Relaxed structures: amorphous Si37Y36Al27 oxynitride with 20% N

A learned potential made each cell by melting and quenching, and set its density. DFT then relaxed only the atoms.

A cell of the glass (Al9N10O39Si12Y11), relaxed in r2SCAN:
81
Lattice="10.1086 0 0 0 10.1086 0 0 0 10.1086" pbc="T T T"
Si 9.06 9.319 0.147
N 4.911 3.601 0.176
O 10.049 7.964 0.244
Si 7.088 7.321 0.519
O 0.203 0.239 0.56
N 1.257 5.466 0.651
Al 9.854 6.378 1.022
N 7.641 8.866 1.015
O 8.755 3.147 1.069
O 8.063 6.051 1.067
O 5.625 6.966 1.099
O 4.125 9.584 1.086
Y 6.123 0.263 1.717
Si 4.668 3.712 1.796
Y 1.93 9.176 1.811
O 3.849 5.083 2.198
Al 2.068 5.477 2.313
O 4.117 2.349 2.488
O 6.122 3.96 2.537
Al 4.568 6.734 2.507
Si 8.837 2.522 2.576
O 0.092 1.748 2.775
O 9.862 6.482 2.821
O 2.811 7.242 2.781
O 7.429 1.654 2.865
Y 7.534 5.594 3.223
O 1.475 4.328 3.433
O 0.351 8.962 3.501
O 2.87 0.01 3.598
O 8.479 3.639 3.748
N 5.714 7.014 3.894
Al 3.593 1.597 3.983
Al 6.596 2.91 3.955
Si 9.885 7.559 4.031
O 8.293 7.439 4.497
Y 0.628 0.85 4.697
O 5.412 1.633 4.673
O 6.771 9.52 4.707
Si 6.721 7.885 4.903
Si 1.88 3.991 4.986
N 2.387 2.316 5.125
Y 2.859 8.255 5.081
O 6.544 4.169 5.206
O 3.147 5 5.261
O 0.737 7.12 5.252
Si 5.886 0.399 5.713
O 9.061 1.563 5.884
N 0.604 4.3 6.077
N 4.523 9.645 6.155
Y 8.586 3.734 6.294
O 1.602 9.597 6.252
Y 4.795 5.091 6.514
Al 0.464 5.998 6.619
N 6.475 7.478 6.587
O 8.813 6.074 6.938
O 3.842 7.249 6.858
O 6.717 0.822 7.051
Si 5.006 8.329 7.165
Y 2.796 1.492 7.288
Al 9.07 1.139 7.59
O 4.4 3.106 7.626
Si 7.404 6.433 7.633
O 6.757 4.951 7.91
O 0.69 1.208 8.036
O 1.167 6.784 8.002
Y 1.024 9.014 8.286
O 8.706 2.726 8.371
N 8.638 9.751 8.634
O 3.461 5.234 8.663
Al 6.776 10.094 8.67
N 5.327 8.871 8.758
O 2.882 10.06 8.904
Si 3.798 3.686 9.05
O 7.461 7.15 9.061
O 2.448 2.81 9.266
Al 2.182 6.217 9.344
Y 7.051 3.376 9.695
Si 3.911 9.054 9.662
Y 0.439 2.407 9.907
O 2.824 7.818 9.906
O 6.562 1.195 9.955

A cell of the glass (Al8N10O39Si12Y12), relaxed in r2SCAN:
81
Lattice="10.1436 0 0 0 10.1436 0 0 0 10.1436" pbc="T T T"
O 5.994 10.084 0.035
O 1.725 8.97 0.073
Y 1.461 6.655 0.348
O 8.244 5.792 0.354
Y 9.927 0.046 0.461
O 5.702 3.345 0.734
O 4.165 8.24 0.661
O 4.003 5.42 0.93
O 8.88 8.069 0.957
N 3.012 2.783 1.104
Y 8.341 3.548 1.177
Si 4.334 3.868 1.461
Al 5.478 9.158 1.594
O 8.532 1.252 1.741
Al 2.67 9.152 1.656
O 1.582 0.508 1.966
Si 1.804 2.129 2.214
N 0.42 3.131 2.156
Al 8.378 6.579 2.159
O 2.102 7.577 2.336
O 0.054 5.844 2.386
O 6.294 7.681 2.362
O 7.517 5.052 2.625
O 6.479 10.142 2.722
O 4.072 9.327 2.814
Y 4.17 6.759 2.892
Si 7.648 1.082 3.095
N 4.624 4.12 3.159
Si 0.543 4.464 3.165
O 7.165 2.564 3.491
O 8.677 7.615 3.632
Al 6.468 4.174 3.692
O 2.13 4.821 3.668
Al 7.247 8.687 3.713
N 2.498 2.154 3.822
Si 3.282 3.675 4.173
Y 0.808 7.565 4.21
O 8.171 0.143 4.344
O 9.836 4.325 4.546
O 1.874 9.562 4.564
Si 1.755 0.989 4.881
O 3.512 7.224 4.967
O 6.23 8.379 5.125
O 0.212 1.367 5.202
O 6.384 5.048 5.213
Y 4.209 9.305 5.151
Al 10.011 3.033 5.694
N 3.777 3.661 5.802
O 2.743 1.154 6.245
Al 5.188 4.587 6.41
N 1.18 7.055 6.407
Y 7.102 6.877 6.468
O 8.87 8.228 6.454
Y 8.674 0.325 6.594
O 8.504 2.616 6.593
N 1.219 3.36 6.824
Al 3.07 7.097 6.808
Si 2.766 2.778 6.883
O 4.918 6.157 7.179
O 3.647 8.745 7.238
Si 0.114 8.013 7.34
O 8.446 5.083 7.446
O 6.166 3.597 7.521
O 0.558 9.596 7.5
O 6.423 0.268 7.647
Si 7.816 3.621 7.7
Y 0.644 5.235 7.75
Y 2.417 10.141 8.403
N 3.385 2.49 8.479
O 2.713 6.508 8.572
N 9.92 7.192 8.812
N 6.99 7.764 8.885
Si 6.937 9.499 8.925
O 8.478 10.042 8.978
Y 5.655 2.058 9.119
O 7.918 2.962 9.183
Y 4.769 6.705 9.379
O 1.136 1.611 9.61
O 1.404 4.359 9.648
Si 2.16 2.899 9.698
Si 8.463 7.219 9.704

A cell of the glass (Al9N10O39Si12Y11), relaxed in r2SCAN:
81
Lattice="10.1086 0 0 0 10.1086 0 0 0 10.1086" pbc="T T T"
Y 8.455 5.517 0.26
O 0.485 6.606 0.51
O 3.055 3.963 0.667
O 6.345 4.452 0.692
N 7.485 8.825 0.881
Y 4.427 5.742 1.027
N 7.643 1.993 1.144
Si 9.348 2.513 1.224
O 2.772 7.378 1.545
N 9.552 4.115 1.635
O 5.072 2.09 1.681
Si 6.385 3.112 1.685
N 2.6 0.093 1.861
Si 1.184 7.144 1.895
N 0.156 1.447 2.117
Al 8.589 8.184 2.159
N 0.327 8.571 2.231
Y 6.389 0.12 2.268
Y 2.913 2.399 2.259
O 8.202 6.451 2.328
Si 0.959 0.021 2.457
Al 3.379 8.666 2.656
O 5.083 8.633 2.811
Al 0.388 4.547 3.135
O 4.64 5.755 3.136
N 6.679 3.677 3.234
O 1.111 6.123 3.154
Al 7.793 5.113 3.417
O 8.074 9.181 3.511
O 1.541 3.385 3.822
O 1.149 0.306 4.141
O 4.195 2.953 4.189
Al 5.339 4.56 4.209
O 9.19 4.434 4.339
O 2.935 8.172 4.294
O 6.078 0.853 4.435
Y 9.585 2.006 4.643
O 6.771 5.688 4.824
Y 5.153 7.434 4.764
Si 4.859 1.677 4.974
Si 8.354 8.793 5.086
O 3.54 0.752 5.285
O 9.388 7.577 5.295
Si 1.975 0.404 5.544
Y 1.398 7.379 5.581
O 4.281 5.104 5.702
O 6.878 8.598 5.715
O 8.919 0.092 5.75
Y 2.623 3.679 5.793
O 1.313 1.8 6.191
O 1.034 5.114 6.277
O 5.343 2.268 6.414
O 8.472 2.602 6.377
Y 8.208 4.733 6.354
O 1.58 9.394 6.603
Y 7.032 0.574 6.872
O 4.422 7.366 6.898
O 6.262 4.626 7.46
Al 4.706 5.635 7.466
Si 5.551 3.174 7.838
Si 0.753 5.294 7.885
Y 0.339 0.935 8.131
N 3.967 3.765 8.125
O 1.304 6.819 8.059
O 9.298 5.162 8.24
O 6.443 8.811 8.377
Al 4.833 8.115 8.481
O 1.471 4.047 8.625
N 6.492 2.128 8.665
N 8.406 0.284 8.775
O 8.852 7.718 8.973
O 4.856 6.447 9.128
Si 2.802 3.342 9.274
Al 0.471 7.806 9.275
Si 7.762 8.901 9.357
O 3.935 9.271 9.357
O 1.109 9.432 9.439
O 2.394 1.743 9.475
Si 7.819 1.701 9.535
O 9.378 2.447 9.605
Al 2.65 10.098 10.066

A cell of the glass (Al8N9O37Si11Y11), relaxed in r2SCAN:
76
Lattice="9.9144 0 0 0 9.9144 0 0 0 9.9144" pbc="T T T"
Si 6.701 2.128 0.109
Y 8.47 9.615 0.179
O 9.58 7.747 0.312
O 0.139 3.464 0.53
O 2.721 1.603 0.674
Y 2.38 4.284 0.742
N 6.963 3.506 1.061
O 1.974 8.775 1.063
O 4.488 9.762 1.147
Si 7.141 5.157 1.237
O 0.093 1.003 1.303
O 6.614 8.34 1.265
N 6.919 1.023 1.49
O 1.331 6.15 1.642
Al 1.756 0.415 1.714
O 8.677 5.661 1.729
Si 9.806 6.893 1.656
Si 0.081 2.563 1.871
Si 5.914 9.663 1.919
Y 3.296 7.233 1.97
O 3.639 5 2.243
O 1.561 2.956 2.533
Al 7.193 2.511 2.626
O 6.41 5.534 2.655
N 8.933 2.772 3.141
O 9.43 7.717 3.052
N 1.748 0.474 3.544
O 5.548 9.68 3.514
Si 2.082 2.088 3.876
Y 8.126 6.04 3.996
O 3.662 2.385 4.092
O 6.207 2.528 4.053
O 3.967 7.168 4.125
Y 4.564 4.812 4.154
Al 5.022 1.292 4.359
Si 9.373 2.913 4.793
Y 0.276 9.309 4.885
N 1.172 2.779 5.176
O 6.39 6.087 5.235
O 8.927 4.417 5.257
Al 2.727 7.015 5.443
O 1.014 7.384 5.465
O 8.753 1.651 5.607
O 2.817 5.274 5.569
Y 5.442 8.04 5.585
O 5.005 0.535 5.989
O 7.601 9.059 6.048
O 3.414 8.384 6.384
O 1.645 0.464 6.493
Si 1.642 2.1 6.691
Y 0.656 5.36 6.781
Al 3.423 0.181 6.859
Y 7.042 1.4 6.859
O 8.611 6.804 6.869
O 5.926 3.343 6.976
O 3.253 2.199 7.06
Y 6.979 5.263 7.331
O 5.004 6.409 7.447
Si 8.233 8.286 7.359
O 0.851 2.75 7.902
Al 4.524 3.063 7.981
O 9.484 9.104 7.983
O 8.858 4.489 8.067
N 2.086 6.197 8.282
Si 3.781 6.096 8.533
O 7.013 8.396 8.509
O 3.362 9.848 8.62
N 7.975 1.75 8.926
Al 9.308 3.05 8.866
O 3.938 4.427 8.903
Y 1.614 8.237 8.896
N 5.181 1.827 9.235
O 6.809 5.91 9.746
Al 5.96 7.455 9.702
N 4.185 7.101 9.849
Si 3.947 0.828 9.85

A cell of the glass (Al8N9O37Si11Y11), relaxed in r2SCAN:
76
Lattice="9.9144 0 0 0 9.9144 0 0 0 9.9144" pbc="T T T"
O 4.988 1.572 0.109
Si 1.934 0.002 0.403
O 7.71 9.252 0.435
O 0.492 9.152 0.686
Y 3.633 3.356 0.752
Y 9.792 2.782 0.91
N 7.037 5.475 0.877
N 1.776 1.611 1.004
N 3.328 9.161 1.017
O 7.578 1.797 1.093
Y 3.324 6.913 1.14
Si 8.624 6.029 1.306
Al 4.56 0.504 1.533
Si 7.506 0.285 1.727
O 2.369 4.575 2.056
N 9.539 4.774 2.083
O 5.114 4.034 2.329
Si 6.027 5.351 2.266
O 6.006 9.767 2.299
O 5.185 6.765 2.448
O 1.53 6.883 2.44
O 8.501 7.269 2.395
O 3.923 1.769 2.693
Al 2.185 1.455 2.797
Si 1.124 5.328 2.766
N 8.497 0.068 3.083
Y 0.359 8.574 3.17
O 0.886 2.453 3.526
O 6.998 5.317 3.568
Y 6.79 7.886 3.621
O 2.125 9.901 3.863
Y 8.691 4.074 4.15
O 7.373 2.301 4.224
Y 4.989 3.187 4.446
O 0.773 5.327 4.397
Si 8.124 0.884 4.537
Al 1.252 1.998 5.203
O 9.705 7.809 5.224
O 2.855 3.063 5.322
O 9.487 1.186 5.438
Al 2.883 9.317 5.467
N 7.273 9.632 5.497
O 5.11 5.253 5.721
O 7.148 7.052 5.707
Al 1.032 6.48 5.817
O 2.358 7.667 5.765
O 5.171 1.604 5.871
O 7.691 4.511 6.077
O 2.06 0.766 6.28
Al 8.359 8.23 6.293
Si 5.889 0.218 6.377
Si 6.553 5.666 6.366
N 4.51 9.074 6.448
O 0.757 3.133 6.637
O 2.386 5.314 6.611
Si 2.352 3.723 6.748
Y 3.934 6.773 7.184
O 0.108 6.046 7.345
Y 0.209 0.747 7.593
O 6.27 0.73 7.937
Y 3.865 1.065 7.938
Y 8.796 4.058 7.858
O 8.998 8.802 7.859
N 6.308 6.085 7.973
O 3.11 3.125 8.054
O 2.002 0.119 8.691
O 8.8 2.054 8.78
O 6.663 3.594 8.914
Si 0.722 5.981 8.913
O 2.203 6.643 9.058
Al 6.822 1.826 9.298
O 0.603 4.355 9.278
Si 6.142 5.135 9.332
Al 9.047 8.429 9.629
O 4.567 5.245 9.828
N 9.368 6.651 9.827

A cell of the glass (Al9N10O39Si12Y11), relaxed in r2SCAN:
81
Lattice="10.1086 0 0 0 10.1086 0 0 0 10.1086" pbc="T T T"
Si 8.626 1.245 0.036
Si 2.748 4.697 0.033
N 8.843 4.282 0.078
Al 8.985 6.139 0.115
Y 5.056 8.324 0.052
O 5.463 0.636 0.223
N 0.115 1.816 0.311
Si 1.494 0.7 0.521
Si 0.02 3.488 0.902
O 4.121 4.181 0.89
Si 5.667 4.802 0.875
O 0.901 9.354 0.998
N 1.421 4.457 1.071
O 5.749 6.393 1.06
Y 1.447 7.167 1.524
Si 6.245 0.615 1.642
O 7.786 1.297 1.556
O 2.362 1.342 1.746
O 9.202 6.97 1.738
O 6.657 9.113 1.765
O 3.896 8.734 1.893
O 6.272 3.912 2.114
Y 9.014 9.186 2.091
Al 3.561 0.288 2.484
O 9.704 3.283 2.505
N 5.197 1.227 2.828
Al 5.034 3.097 3.118
Y 5.845 7.856 3.435
O 0.633 8.45 3.427
Y 1.562 3.754 3.471
O 3.476 3.015 3.734
O 1.608 5.935 3.654
Y 7.897 3.181 3.751
O 7.124 6.072 4.101
O 2.875 10.044 4.086
O 8.054 8.74 4.195
O 4.45 6.387 4.3
Y 9.181 6.672 4.407
O 7.566 1.225 4.525
Si 1.529 9.221 4.567
O 5.821 3.702 4.7
Al 2.79 6.471 4.861
O 9.325 4.36 5.067
O 0.529 0.218 5.2
Al 5.771 5.466 5.156
Si 7.37 9.883 5.217
Y 4.383 1.271 5.354
N 5.715 9.33 5.388
O 2.068 7.97 5.489
O 1.987 2.925 5.741
Al 1.054 1.517 6.228
O 2.904 5.57 6.341
O 8.728 6.941 6.586
Si 9.46 3.994 6.69
O 2.61 0.671 6.768
N 6 6.46 6.77
O 7.998 10.031 6.753
O 9.807 2.417 6.882
Al 5.428 8.262 6.927
Al 2.204 4.111 7.01
O 0.597 4.893 7.255
O 5.313 1.517 7.379
Si 7.522 6.119 7.435
N 7.979 4.431 7.486
Al 6.767 0.656 7.931
O 3.72 8.487 7.866
O 1.135 8.901 7.892
Y 1.913 6.786 7.991
Si 2.547 9.714 8.006
Y 9.089 8.534 8.182
O 6.254 9.055 8.329
N 2.872 3.896 8.672
N 7.681 1.963 8.96
Si 7.715 3.668 9.03
O 7.79 6.73 8.98
Y 4.264 2.19 9.188
N 2.66 0.509 9.399
O 0.273 6.936 9.492
O 6.202 4.174 9.552
O 8.64 9.748 9.925
O 2.944 6.378 10.006
